Relaxed surfaces of Mg2VO3 (P-3m1)

Miller indices refer to the conventional cell with roughly a = 3.0 Å, c = 7.4 Å. A slab's termination, or an adsorbate's site, needn't be the most stable one. Unless it was free, the lattice is the bulk crystal's, which may come from another functional.

A (10-12) slab with H added as an adsorbate (1 H, 16 Mg, 24 O and 8 V atoms, net moment 1 μB), relaxed in r2SCAN+U with the first 12 atoms held:
49
Lattice="5.9479 0 0 2.974 9.0637 0 0 0 21.0047" pbc="T T F"
O 2.995 5.983 6.033
O 5.968 5.983 6.03
O 3 0.095 6.114
O 5.974 0.095 6.115
Mg 1.493 1.549 6.128
Mg 4.467 1.551 6.127
O 2.972 3.04 6.075
O 5.945 3.04 6.076
Mg 1.488 4.521 6.102
Mg 4.461 4.521 6.102
V 4.521 7.559 6.11
V 7.491 7.561 6.107
Mg 2.969 0.08 8.194
Mg 5.939 0.079 8.195
O 1.491 1.571 8.211
O 4.46 1.574 8.214
Mg 5.941 3.047 8.18
Mg 2.968 3.055 8.195
O 4.421 4.518 8.16
O 7.397 4.524 8.209
V 2.901 6.094 8.177
V 5.872 6.088 8.192
O 4.42 7.662 8.208
O 7.393 7.662 8.205
O 2.973 0.074 10.284
O 5.939 0.066 10.284
Mg 1.488 1.559 10.304
Mg 4.466 1.576 10.306
O 5.971 3.041 10.259
O 2.984 3.069 10.301
V 4.534 4.621 10.306
O 2.96 6.147 10.323
O 5.969 6.19 10.34
Mg 4.447 7.656 10.321
Mg 7.427 7.656 10.323
V 7.414 4.576 10.373
O 1.495 1.557 12.346
Mg 2.981 0.11 12.379
Mg 5.958 0.122 12.403
O 4.488 1.616 12.356
V 2.933 3.149 12.418
O 4.437 4.723 12.401
O 7.398 4.728 12.449
Mg 2.969 6.192 12.409
Mg 5.925 6.196 12.441
O 4.455 7.673 12.42
O 7.434 7.683 12.431
V 5.964 3.168 12.486
H 5.956 3.129 14.196

A (10-12) slab with H added as an adsorbate (1 H, 16 Mg, 24 O and 8 V atoms, net moment 1 μB), relaxed in r2SCAN+U with the first 12 atoms held:
49
Lattice="5.9479 0 0 2.974 9.0637 0 0 0 21.0047" pbc="T T F"
O 2.995 5.983 6.033
O 5.968 5.983 6.03
O 3 0.095 6.114
O 5.974 0.095 6.115
Mg 1.493 1.549 6.128
Mg 4.467 1.551 6.127
O 2.972 3.04 6.075
O 5.945 3.04 6.076
Mg 1.488 4.521 6.102
Mg 4.461 4.521 6.102
V 4.521 7.559 6.11
V 7.491 7.561 6.107
Mg 2.967 0.082 8.193
Mg 5.942 0.082 8.192
O 1.487 1.573 8.214
O 4.465 1.574 8.216
Mg 2.967 3.05 8.192
Mg 5.946 3.051 8.193
O 4.425 4.52 8.187
O 7.396 4.518 8.169
V 2.9 6.089 8.186
V 5.879 6.088 8.188
O 4.423 7.662 8.206
O 7.395 7.662 8.203
O 2.965 0.07 10.282
O 5.941 0.072 10.278
Mg 1.491 1.567 10.302
Mg 4.458 1.574 10.317
O 2.995 3.045 10.292
O 5.97 3.057 10.316
V 1.556 4.617 10.325
V 4.502 4.604 10.313
O 3.007 6.188 10.348
O 5.963 6.182 10.344
Mg 4.458 7.662 10.315
Mg 7.428 7.668 10.299
Mg 2.969 0.105 12.392
Mg 5.936 0.098 12.38
O 1.459 1.527 12.369
O 4.451 1.542 12.364
O 7.41 4.735 12.436
Mg 5.991 6.248 12.417
Mg 2.92 6.251 12.423
O 4.457 7.673 12.419
O 7.431 7.689 12.416
V 2.889 3.083 12.503
V 5.982 3.082 12.453
O 4.467 4.809 12.604
H 4.322 4.467 13.548

A (10-12) slab with H added as an adsorbate (1 H, 16 Mg, 24 O and 8 V atoms, net moment 1 μB), relaxed in r2SCAN+U with the first 12 atoms held:
49
Lattice="5.9479 0 0 2.974 9.0637 0 0 0 21.0047" pbc="T T F"
O 2.995 5.983 6.033
O 5.968 5.983 6.03
O 3 0.095 6.114
O 5.974 0.095 6.115
Mg 1.493 1.549 6.128
Mg 4.467 1.551 6.127
O 2.972 3.04 6.075
O 5.945 3.04 6.076
Mg 1.488 4.521 6.102
Mg 4.461 4.521 6.102
V 4.521 7.559 6.11
V 7.491 7.561 6.107
Mg 2.966 0.084 8.193
Mg 5.946 0.084 8.193
O 1.491 1.569 8.221
O 4.465 1.57 8.219
Mg 2.973 3.055 8.193
Mg 5.945 3.054 8.192
O 4.425 4.521 8.168
O 7.398 4.52 8.166
V 2.904 6.088 8.188
V 5.873 6.088 8.189
O 4.424 7.668 8.213
O 7.396 7.668 8.199
O 2.978 0.065 10.309
O 5.927 0.064 10.309
Mg 1.491 1.577 10.306
Mg 4.462 1.568 10.321
O 5.981 3.05 10.292
O 3.009 3.051 10.294
V 1.558 4.629 10.316
V 4.532 4.624 10.31
Mg 4.459 7.66 10.337
Mg 7.432 7.661 10.253
O 2.987 6.211 10.357
O 5.994 6.209 10.355
Mg 2.907 0.164 12.433
Mg 5.988 0.159 12.431
O 4.437 1.546 12.377
O 1.458 1.58 12.367
V 2.922 3.144 12.419
V 5.896 3.14 12.406
O 4.44 4.692 12.444
O 7.409 4.729 12.434
O 4.459 7.67 12.407
Mg 3.021 6.118 12.455
Mg 5.885 6.119 12.457
O 7.434 7.671 12.563
H 7.437 7.674 13.574

A (10-12) slab with H added as an adsorbate (1 H, 16 Mg, 24 O and 8 V atoms, net moment 1 μB), relaxed in r2SCAN+U with the first 12 atoms held:
49
Lattice="5.9479 0 0 2.974 9.0637 0 0 0 21.0047" pbc="T T F"
O 2.995 5.983 6.033
O 5.968 5.983 6.03
O 3 0.095 6.114
O 5.974 0.095 6.115
Mg 1.493 1.549 6.128
Mg 4.467 1.551 6.127
O 2.972 3.04 6.075
O 5.945 3.04 6.076
Mg 1.488 4.521 6.102
Mg 4.461 4.521 6.102
V 4.521 7.559 6.11
V 7.491 7.561 6.107
Mg 2.967 0.083 8.192
Mg 5.94 0.081 8.191
O 1.491 1.571 8.212
O 4.461 1.574 8.214
Mg 5.948 3.049 8.193
Mg 2.967 3.05 8.192
O 4.422 4.521 8.188
O 7.398 4.518 8.169
V 2.899 6.088 8.189
V 5.877 6.089 8.187
O 4.421 7.661 8.205
O 7.394 7.663 8.204
O 2.959 0.072 10.279
O 5.936 0.07 10.281
Mg 1.476 1.565 10.299
Mg 4.467 1.578 10.318
O 5.978 3.047 10.284
O 3.007 3.056 10.311
V 1.546 4.618 10.328
V 4.53 4.601 10.307
O 3.008 6.185 10.348
O 5.967 6.188 10.344
Mg 4.453 7.662 10.316
Mg 7.427 7.671 10.298
Mg 2.959 0.103 12.381
Mg 5.922 0.111 12.391
O 1.456 1.525 12.37
O 4.413 1.549 12.361
V 2.824 3.093 12.422
O 7.409 4.744 12.441
Mg 2.916 6.256 12.417
Mg 5.984 6.25 12.418
O 4.452 7.672 12.424
O 7.425 7.693 12.418
V 5.946 3.088 12.537
O 4.409 4.806 12.583
H 4.579 4.444 13.521

A (10-12) slab (16 Mg, 24 O and 8 V atoms), relaxed in r2SCAN+U with the first 12 atoms held:
48
Lattice="5.9479 0 0 2.974 9.0637 0 0 0 21.0047" pbc="T T F"
O 2.995 5.983 6.033
O 5.968 5.983 6.03
O 3 0.095 6.114
O 5.974 0.095 6.115
Mg 1.493 1.549 6.128
Mg 4.467 1.551 6.127
O 2.972 3.04 6.075
O 5.945 3.04 6.076
Mg 1.488 4.521 6.102
Mg 4.461 4.521 6.102
V 4.521 7.559 6.11
V 7.491 7.561 6.107
Mg 2.966 0.082 8.193
Mg 5.94 0.082 8.193
O 1.488 1.574 8.218
O 4.462 1.574 8.218
Mg 2.969 3.052 8.192
Mg 5.943 3.052 8.193
O 4.423 4.519 8.175
O 7.398 4.518 8.175
V 2.899 6.09 8.185
V 5.874 6.091 8.184
O 4.421 7.666 8.206
O 7.394 7.666 8.205
O 2.961 0.074 10.288
O 5.935 0.074 10.289
Mg 1.483 1.567 10.315
Mg 4.457 1.567 10.314
O 3.002 3.045 10.301
O 5.975 3.045 10.302
V 1.549 4.622 10.321
V 4.523 4.621 10.321
O 2.999 6.193 10.331
O 5.973 6.193 10.33
Mg 4.453 7.66 10.314
Mg 7.427 7.66 10.314
Mg 2.956 0.097 12.378
Mg 5.93 0.097 12.379
O 1.449 1.552 12.392
O 4.422 1.552 12.392
V 2.905 3.15 12.4
V 5.876 3.151 12.401
Mg 2.961 6.19 12.403
Mg 5.934 6.19 12.402
O 4.452 7.671 12.43
O 7.425 7.671 12.431
O 4.428 4.729 12.476
O 7.401 4.728 12.475
